Relaxed surfaces of Pt3Ag2 (R-3m)

Miller indices refer to the conventional cell with roughly a = 2.8 Å, c = 35.5 Å. A slab's termination, or an adsorbate's site, needn't be the most stable one. Unless it was free, the lattice is the bulk crystal's, which may come from another functional.

A (0001) slab (2 Ag and 3 Pt atoms), relaxed in RPBE:
5
Lattice="2.8219 0 0 -1.4109 2.4438 0 0 0 24.1054" pbc="T T F"
Pt 0 0 7.206
Ag 1.411 0.815 9.611
Pt 0 1.629 12.053
Ag 0 0 14.494
Pt 1.411 0.815 16.9

A (0001) slab with H added as an adsorbate (8 Ag, 1 H and 12 Pt atoms), relaxed in RPBE with the first 12 atoms held:
21
Lattice="5.6438 0 0 -2.8219 4.8877 0 0 0 24.1054" pbc="T T F"
Pt 0 0 5.956
Pt 2.822 0 5.956
Pt -1.411 2.444 5.956
Pt 1.411 2.444 5.956
Ag 1.411 0.815 8.361
Ag 4.233 0.815 8.361
Ag 0 3.258 8.361
Ag 2.822 3.258 8.361
Pt 0 1.629 10.803
Pt 2.822 1.629 10.803
Pt -1.411 4.073 10.803
Pt 1.411 4.073 10.803
Ag 0.002 0 13.242
Ag 2.823 0 13.241
Ag -1.41 2.445 13.242
Ag 1.412 2.444 13.224
Pt 4.235 0.816 15.641
Pt 1.413 0.865 15.676
Pt 0.045 3.235 15.676
Pt 2.78 3.234 15.677
H -1.41 4.074 16.456

A (0001) slab with H added as an adsorbate (8 Ag, 1 H and 12 Pt atoms), relaxed in RPBE with the first 12 atoms held:
21
Lattice="5.6438 0 0 -2.8219 4.8877 0 0 0 24.1054" pbc="T T F"
Pt 0 0 5.956
Pt 2.822 0 5.956
Pt -1.411 2.444 5.956
Pt 1.411 2.444 5.956
Ag 1.411 0.815 8.361
Ag 4.233 0.815 8.361
Ag 0 3.258 8.361
Ag 2.822 3.258 8.361
Pt 0 1.629 10.803
Pt 2.822 1.629 10.803
Pt -1.411 4.073 10.803
Pt 1.411 4.073 10.803
Ag -1.41 2.444 13.232
Ag 1.41 2.444 13.232
Ag 0 4.887 13.232
Ag 0 0 13.251
Pt 0 3.258 15.636
Pt 1.452 0.838 15.68
Pt 4.192 0.838 15.68
Pt 2.822 3.211 15.68
H 0 0 16.471

A (0001) slab with H added as an adsorbate (8 Ag, 1 H and 12 Pt atoms), relaxed in RPBE with the first 12 atoms held:
21
Lattice="5.6438 0 0 -2.8219 4.8877 0 0 0 24.1054" pbc="T T F"
Pt 0 0 5.956
Pt 2.822 0 5.956
Pt -1.411 2.444 5.956
Pt 1.411 2.444 5.956
Ag 1.411 0.815 8.361
Ag 4.233 0.815 8.361
Ag 0 3.258 8.361
Ag 2.822 3.258 8.361
Pt 0 1.629 10.803
Pt 2.822 1.629 10.803
Pt -1.411 4.073 10.803
Pt 1.411 4.073 10.803
Ag 2.818 0.002 13.233
Ag 5.64 0.002 13.234
Ag 1.407 2.446 13.234
Ag 4.229 2.446 13.235
Pt 4.233 0.815 15.641
Pt 0 3.258 15.641
Pt 2.819 3.26 15.64
Pt 1.407 0.817 15.746
H 1.48 0.775 17.287
